Relaxed crystal structures

Na2Co3Al2O9 (C2/m), relaxed in r2SCAN+U:
{"group": "C2/m", "cell": {"a": 9.776, "b": 5.597, "c": 6.505, "beta": 91.16}, "sites": [["Na", "4i", 0.3361, 0, 0.4342], ["Co", "2b", 0, 0.5, 0], ["Co", "4e", 0.25, 0.25, 0], ["Al", "4i", 0.0057, 0, 0.2396], ["O", "2c", 0, 0, 0.5], ["O", "4i", 0.1771, 0, 0.165], ["O", "8j", 0.9172, 0.263, 0.1586], ["O", "4i", 0.6672, 0, 0.1537]]}

Na3Co3Al2O9 (P321), relaxed in r2SCAN+U:
{"group": "P321", "cell": {"a": 5.689, "c": 6.175}, "sites": [["Na", "3f", 0.4812, 0, 0.5], ["Co", "3e", 0.5001, 0, 0], ["Al", "2c", 0, 0, 0.2279], ["O", "1b", 0, 0, 0.5], ["O", "6g", 0.1757, 0.8243, 0.1701], ["O", "2d", "2/3", "1/3", 0.173]]}

Na2Co3Al2O8F (P3m1), no spin, relaxed in r2SCAN+U:
{"group": "P3m1", "cell": {"a": 5.627, "c": 6.552}, "sites": [["Na", "1b", "1/3", "2/3", 0.44], ["Na", "1c", "2/3", "1/3", 0.5956], ["Co", "3d", 0.4963, 0.5037, 0.0096], ["Al", "1a", 0, 0, 0.2512], ["Al", "1a", 0, 0, 0.7723], ["O", "1a", 0, 0, 0.5118], ["O", "3d", 0.1744, 0.8256, 0.1744], ["O", "3d", 0.8264, 0.1736, 0.8533], ["F", "1c", "2/3", "1/3", 0.1804], ["O", "1b", "1/3", "2/3", 0.8614]]}

Na2Co5O10 (P1), relaxed in r2SCAN+U:
{"group": "P1", "cell": {"a": 4.845, "b": 5.83, "c": 7.413, "alpha": 82.9, "beta": 70.93, "gamma": 74.69}, "sites": [["Na", "1a", 0, 0, 0], ["Na", "1a", 0.3889, 0.0148, 0.444], ["Co", "1a", 0.1832, 0.5081, 0.2285], ["Co", "1a", 0.3832, 0.5044, 0.8291], ["Co", "1a", 0.5872, 0.5005, 0.4285], ["Co", "1a", 0.7791, 0.5153, 0.0289], ["Co", "1a", 0.9828, 0.5117, 0.6291], ["O", "1a", 0.1576, 0.3388, 0.0356], ["O", "1a", 0.2058, 0.6772, 0.4244], ["O", "1a", 0.3655, 0.3339, 0.6309], ["O", "1a", 0.3971, 0.6798, 0.022], ["O", "1a", 0.5738, 0.3314, 0.2325], ["O", "1a", 0.5992, 0.6758, 0.6195], ["O", "1a", 0.7736, 0.3394, 0.8352], ["O", "1a", 0.7919, 0.685, 0.2264], ["O", "1a", 0.9699, 0.336, 0.438], ["O", "1a", 0.9965, 0.6815, 0.8237]]}

NaCo2O4 (Pmm2), relaxed in r2SCAN+U:
{"group": "Pmm2", "cell": {"a": 10.912, "b": 2.846, "c": 4.82}, "sites": [["Na", "1a", 0, 0, -0.166], ["Na", "1d", 0.5, 0.5, 1], ["Co", "2e", 0.2479, 0, 0.155], ["Co", "2f", 0.2531, 0.5, 0.6532], ["O", "2e", 0.163, 0, 0.4975], ["O", "2f", 0.1601, 0.5, 0.9783], ["O", "2e", 0.3411, 0, 0.8211], ["O", "2f", 0.3368, 0.5, 0.3203]]}

NaCo2O4 (C2/m), relaxed in r2SCAN+U:
{"group": "C2/m", "cell": {"a": 9.698, "b": 5.629, "c": 6.375, "beta": 120.13}, "sites": [["Na", "4i", 0.1729, 0, 0.5058], ["Co", "2a", 0, 0, 0], ["Co", "2b", 0, 0.5, 0], ["Co", "4e", 0.25, 0.25, 0], ["O", "4i", 0.8919, 0, 0.1796], ["O", "4i", 0.3865, 0, 0.1697], ["O", "8j", 0.1443, 0.2489, 0.1783]]}

Na2Co5O10 (P-1), relaxed in r2SCAN+U:
{"group": "P-1", "cell": {"a": 4.84, "b": 7.424, "c": 5.832, "alpha": 106.33, "beta": 82.33, "gamma": 109.08}, "sites": [["Na", "2i", 0.5652, 0.2768, 0.5029], ["Co", "1a", 0, 0, 0], ["Co", "2i", 0.1982, 0.3991, -0.0009], ["Co", "2i", 0.4006, 0.8011, 0.003], ["O", "2i", 0.3221, 0.0371, 0.1717], ["O", "2i", 0.5214, 0.4394, 0.1756], ["O", "2i", 0.7274, 0.8351, 0.1728], ["O", "2i", 0.9253, 0.2362, 0.1705], ["O", "2i", 0.1213, 0.6324, 0.1729]]}

NaCo2O4 (P-1), relaxed in r2SCAN+U:
{"group": "P-1", "cell": {"a": 4.864, "b": 5.599, "c": 5.764, "alpha": 103.63, "beta": 81.26, "gamma": 90.05}, "sites": [["Na", "2i", 0.1938, 0.2487, 0.5038], ["Co", "2i", 0.2504, 0.1237, -0.0033], ["Co", "2i", 0.2517, 0.6272, 0.0014], ["O", "2i", 0.5526, 0.171, 0.1736], ["O", "2i", 0.5516, 0.6637, 0.1752], ["O", "2i", 0.0554, 0.916, 0.1792], ["O", "2i", 0.0485, 0.4198, 0.1761]]}

NaCo2O4 (P21/m), relaxed in PBEsol:
{"group": "P2_1/m", "cell": {"a": 4.84, "b": 5.589, "c": 5.731, "beta": 105.48}, "sites": [["Na", "2e", 0.6965, 0.25, 0.5062], ["Co", "2a", 0, 0, 0], ["Co", "2e", 0.4961, 0.25, -0.0054], ["O", "4f", 0.3897, 0.0013, 0.1759], ["O", "2e", 0.882, 0.25, 0.1673], ["O", "2e", 0.1093, 0.25, 0.8271]]}
